Relaxed structures: In0.625Al0.125Ga0.25As0.125P0.875/In0.625Al0.375As on In0.625Al0.375As(001)

Each layer is strained to the substrate's lattice, and an alloy is one quasirandom cell.

Bulk In0.625Al0.125Ga0.25As0.125P0.875, strained in its (001) plane (2 Al, 2 As, 4 Ga, 10 In and 14 P atoms), relaxed in r2SCAN+rVV10:
32
Lattice="8.3835 0 0 0 8.3835 0 0 0 11.0934" pbc="T T T"
Ga 4.239 4.217 0.603
Al 8.33 4.214 0.577
In 8.382 8.349 0.624
Ga 4.2 8.354 0.649
As 2.085 4.194 1.86
P 6.293 4.193 1.87
P 2.206 0.008 1.974
P 6.183 0.005 1.98
In 6.252 2.134 3.426
In 2.097 6.294 3.399
In 6.288 6.258 3.367
In 2.136 2.102 3.458
P 8.377 6.297 4.807
P 8.378 2.087 4.873
As 4.2 6.187 4.924
P 4.202 2.206 4.99
In 4.195 0.009 6.348
In 0.003 4.226 6.29
Ga 4.193 4.191 6.343
In 8.379 8.347 6.31
P 2.2 4.288 7.675
P 6.188 4.285 7.668
P 2.087 8.285 7.789
P 6.295 8.282 7.779
In 2.126 2.13 9.077
In 6.257 2.119 9.06
Al 2.126 6.253 9.062
Ga 6.248 6.257 9.053
P 8.373 6.176 10.284
P 8.374 2.194 10.445
P 4.197 6.29 10.389
P 4.2 2.086 10.545

A superlattice of the two layers (10 Al, 28 As, 6 Ga, 32 In and 20 P atoms), relaxed in r2SCAN:
96
Lattice="8.3835 0 0 0 8.3835 0 0 0 34.4058" pbc="T T T"
Al 8.337 4.174 0.632
In 0.009 0.031 0.669
Ga 4.187 0.019 0.716
Ga 4.231 4.183 0.653
As 2.084 4.165 1.914
P 6.294 4.166 1.909
P 2.201 0.04 2.036
P 6.187 0.035 2.018
In 2.094 6.296 3.415
In 6.291 6.261 3.374
In 2.135 2.107 3.536
In 6.253 2.135 3.489
P 8.374 6.298 4.82
P 8.374 2.089 4.925
As 4.203 6.188 4.931
P 4.206 2.208 5.039
In 0.002 4.237 6.311
In 8.378 8.339 6.332
In 4.196 0.001 6.366
Ga 4.196 4.202 6.362
P 2.201 4.292 7.682
P 6.188 4.289 7.678
P 2.088 8.283 7.799
P 6.294 8.281 7.79
Ga 6.247 6.257 9.05
In 2.126 2.132 9.078
In 6.257 2.121 9.062
Al 2.126 6.253 9.059
P 8.373 6.172 10.262
P 8.374 2.194 10.443
P 4.197 6.288 10.368
P 4.2 2.086 10.541
Al 8.329 4.223 11.649
Ga 4.239 4.227 11.675
Ga 4.2 8.342 11.719
In 8.381 8.335 11.692
As 2.085 4.215 12.92
P 6.292 4.211 12.932
P 2.205 8.368 13.028
P 6.184 8.367 13.039
In 6.254 2.129 14.438
In 2.134 2.096 14.461
In 2.1 6.296 14.487
In 6.284 6.257 14.459
P 8.382 2.085 15.856
P 8.379 6.294 15.9
P 4.197 2.195 15.973
As 4.197 6.186 16.03
In 8.381 0.01 17.338
In 0.013 4.176 17.324
In 4.193 0.054 17.393
Al 4.184 4.127 17.361
As 2.199 4.169 18.798
As 6.189 4.169 18.758
As 2.08 0.01 18.92
As 6.304 0.01 18.904
In 2.124 2.129 20.439
In 6.265 2.138 20.391
In 2.135 6.244 20.405
In 6.252 6.236 20.358
As 8.362 2.205 21.928
As 8.361 6.171 21.893
As 4.221 2.095 22.019
As 4.22 6.283 22.006
Al 4.229 4.192 23.328
Al 8.341 4.197 23.332
Al 4.233 8.379 23.334
In 8.331 8.372 23.335
As 2.096 4.194 24.561
As 6.281 4.193 24.749
As 2.202 8.381 24.675
As 6.168 8.381 24.862
In 2.134 2.134 26.159
Al 6.254 2.128 26.161
In 2.135 6.248 26.161
Al 6.253 6.255 26.161
As 8.285 2.1 27.534
As 8.285 6.286 27.53
As 4.298 6.176 27.649
As 4.297 2.208 27.652
Al 4.231 4.196 29.096
In 8.343 4.195 29.097
In 4.224 8.381 29.085
In 8.351 8.382 29.085
As 2.204 4.203 30.486
As 6.174 4.202 30.575
As 2.096 8.379 30.601
As 6.287 8.379 30.664
In 2.141 2.137 32.101
In 6.247 2.122 32.146
In 2.134 6.253 32.129
In 6.254 6.267 32.174
As 0.01 2.205 33.609
As 4.185 2.088 33.739
As 0.01 6.192 33.661
As 4.185 6.305 33.769
